Relaxed surfaces of GeGa3Co4 (Im-3m)

Miller indices refer to the conventional cell with roughly a = 5.7 Å. A slab's termination, or an adsorbate's site, needn't be the most stable one. Unless it was free, the lattice is the bulk crystal's, which may come from another functional.

A (110) slab with CH3 added as an adsorbate (CCo48Ga36Ge12H3, net moment 0.2 μB), relaxed in r2SCAN with the first 48 atoms held:
100
Lattice="5.786 8.0476 0 -5.786 8.0476 0 0 0 24.0737" pbc="T T F"
Ga 0 3.821 5.657
Ga -2.893 7.845 5.657
Ge 0 7.845 5.659
Ga 2.893 7.845 5.657
Ge -2.893 11.869 5.659
Ga 0 11.869 5.657
Ge 2.893 11.869 5.659
Ge 0 15.892 5.659
Co -1.447 5.828 5.784
Co 1.447 5.828 5.784
Co -4.34 9.851 5.784
Co -1.446 9.851 5.784
Co 1.446 9.851 5.784
Co 4.34 9.851 5.784
Co -1.447 13.875 5.784
Co 1.447 13.875 5.784
Ga 0 1.809 7.75
Ga -2.893 5.833 7.75
Ga 2.893 5.833 7.75
Ga 0 5.864 7.749
Ga -2.893 9.888 7.749
Ga 0 9.856 7.75
Ga 2.893 9.888 7.749
Ga 0 13.911 7.749
Co -1.433 3.833 7.814
Co 1.433 3.833 7.814
Co -4.326 7.857 7.814
Co -1.46 7.857 7.814
Co 1.46 7.857 7.814
Co 4.326 7.857 7.814
Co -1.433 11.88 7.814
Co 1.433 11.88 7.814
Ge 0 3.888 9.781
Co -1.447 5.899 9.781
Co 1.447 5.899 9.781
Ge -2.893 7.911 9.781
Ga 0 7.911 9.781
Ge 2.893 7.911 9.781
Co -4.34 9.923 9.781
Co -1.447 9.923 9.781
Co 1.447 9.923 9.781
Co 4.34 9.923 9.781
Ga -2.893 11.935 9.781
Ge 0 11.935 9.781
Ga 2.893 11.935 9.781
Co -1.447 13.947 9.781
Co 1.447 13.947 9.781
Ga 0 15.959 9.781
Ga 0.005 1.943 11.795
Co -1.433 3.961 11.783
Co 1.446 3.952 11.787
Ga -2.893 5.956 11.792
Ga 0.006 5.965 11.793
Ga 2.893 5.963 11.792
Co -4.34 7.977 11.779
Co -1.446 7.977 11.779
Co 1.454 7.983 11.782
Co 4.332 7.983 11.782
Ga -2.893 9.986 11.789
Ga -0.005 9.99 11.795
Ga 2.893 10.002 11.787
Co -1.446 11.999 11.787
Co 1.433 12.009 11.783
Ga -0.006 14.012 11.793
Co -1.443 2.031 13.751
Ga 0.025 4.007 13.847
Co -1.44 6.01 13.762
Co 1.451 6.017 13.767
Ga -2.893 7.995 13.795
Ge 0.013 8.026 13.791
Ga 2.893 8.055 13.81
Co -4.32 10.035 13.775
Co -1.466 10.035 13.775
Co 1.443 10.079 13.751
Ge -2.893 12.045 13.803
Ga -0.025 12.055 13.847
Ge 2.893 12.062 13.819
Co -1.451 14.065 13.767
Co 1.44 14.058 13.762
Ge -0.013 16.074 13.791
Co -4.397 8.036 15.699
Co -1.389 8.036 15.699
Co 1.39 8.086 15.696
Co 4.396 8.086 15.696
Co -1.469 4.034 15.754
Co 1.561 4.09 15.778
Co -1.561 12.138 15.778
Co 1.469 12.082 15.754
Ga 0.013 2.057 15.936
Ga 2.893 6.203 15.926
Ga -2.893 9.944 15.913
Ga -0.013 10.104 15.936
Ga 0.022 6.019 16
Ga -2.893 6.077 15.97
Ga 2.893 10.035 15.96
Ga -0.022 14.066 16
C -2.893 11.452 17.489
H 2.005 3.996 17.778
H -2.005 12.043 17.778
H -2.893 10.573 18.142

A (110) slab with CH3 added as an adsorbate (CCo48Ga36Ge12H3), relaxed in r2SCAN with the first 48 atoms held:
100
Lattice="5.786 8.0476 0 -5.786 8.0476 0 0 0 24.0737" pbc="T T F"
Ga 0 3.821 5.657
Ga -2.893 7.845 5.657
Ge 0 7.845 5.659
Ga 2.893 7.845 5.657
Ge -2.893 11.869 5.659
Ga 0 11.869 5.657
Ge 2.893 11.869 5.659
Ge 0 15.892 5.659
Co -1.447 5.828 5.784
Co 1.447 5.828 5.784
Co -4.34 9.851 5.784
Co -1.446 9.851 5.784
Co 1.446 9.851 5.784
Co 4.34 9.851 5.784
Co -1.447 13.875 5.784
Co 1.447 13.875 5.784
Ga 0 1.809 7.75
Ga -2.893 5.833 7.75
Ga 2.893 5.833 7.75
Ga 0 5.864 7.749
Ga -2.893 9.888 7.749
Ga 0 9.856 7.75
Ga 2.893 9.888 7.749
Ga 0 13.911 7.749
Co -1.433 3.833 7.814
Co 1.433 3.833 7.814
Co -4.326 7.857 7.814
Co -1.46 7.857 7.814
Co 1.46 7.857 7.814
Co 4.326 7.857 7.814
Co -1.433 11.88 7.814
Co 1.433 11.88 7.814
Ge 0 3.888 9.781
Co -1.447 5.899 9.781
Co 1.447 5.899 9.781
Ge -2.893 7.911 9.781
Ga 0 7.911 9.781
Ge 2.893 7.911 9.781
Co -4.34 9.923 9.781
Co -1.447 9.923 9.781
Co 1.447 9.923 9.781
Co 4.34 9.923 9.781
Ga -2.893 11.935 9.781
Ge 0 11.935 9.781
Ga 2.893 11.935 9.781
Co -1.447 13.947 9.781
Co 1.447 13.947 9.781
Ga 0 15.959 9.781
Ga 0 1.929 11.791
Co -1.44 3.946 11.784
Co 1.44 3.946 11.783
Ga -2.888 5.956 11.791
Ga 0 5.962 11.794
Ga 2.888 5.955 11.791
Co -4.327 7.975 11.778
Co -1.444 7.98 11.781
Co 1.444 7.98 11.781
Co 4.327 7.975 11.778
Ga -2.896 9.994 11.795
Ga 0 9.996 11.79
Ga 2.896 9.994 11.795
Co -1.445 12.009 11.782
Co 1.445 12.009 11.782
Ga 0 14.009 11.795
Co 1.455 10.076 13.75
Ge -2.867 3.998 13.835
Ga 0 3.987 13.811
Ge 2.868 3.997 13.835
Co -4.324 6.02 13.766
Co -1.448 6.002 13.766
Co 1.449 6.002 13.766
Co 4.324 6.019 13.765
Ga -2.872 8.027 13.805
Ge 0 8.048 13.797
Ga 2.873 8.027 13.805
Co -4.358 10.019 13.78
Co 4.358 10.02 13.78
Co -1.454 10.076 13.75
Ga 0 12.065 13.835
Ge -0.001 16.033 13.785
Co -4.35 8.021 15.718
Co 4.351 8.023 15.718
Co -1.407 8.094 15.693
Co 1.408 8.093 15.693
Co -1.511 12.082 15.749
Co 1.512 12.083 15.749
Co -1.395 4.07 15.786
Co 1.396 4.07 15.786
Ga 0.002 1.955 15.921
Ga 0 6.125 15.915
Ga -2.892 10.029 15.95
Ga -2.849 6.08 16.002
Ga 2.851 6.081 16.001
Ga 2.892 10.029 15.95
Ga 0.001 10.119 15.976
Ga -0.001 14.038 15.968
C 0.004 3.405 17.516
H -0.887 4.001 17.788
H 0.892 4.003 17.789
H 0.004 2.54 18.186
